Relaxed crystal structures

CaNbO4 (P21/c), relaxed in r2SCAN:
{"group": "P2_1/c", "cell": {"a": 8.396, "b": 5.584, "c": 7.515, "beta": 121.15}, "sites": [["Ca", "4e", 0.3585, 0.7847, 0.2607], ["Nb", "4e", 0.1617, 0.2321, 0.3745], ["O", "4e", 0.1824, 0.1415, 0.128], ["O", "4e", 0.0643, 0.5723, 0.2287], ["O", "4e", 0.4201, 0.4934, 0.5167], ["O", "4e", 0.3384, 0.0011, 0.5218]]}

CaNbO4 (P21/c), relaxed in HSEsol:
{"group": "P2_1/c", "cell": {"a": 8.319, "b": 5.532, "c": 7.452, "beta": 121.33}, "sites": [["Ca", "4e", 0.3585, 0.786, 0.2591], ["Nb", "4e", 0.1625, 0.2329, 0.3729], ["O", "4e", 0.1832, 0.1431, 0.1282], ["O", "4e", 0.0636, 0.5718, 0.2299], ["O", "4e", 0.4208, 0.4935, 0.5147], ["O", "4e", 0.3393, 0.002, 0.5217]]}
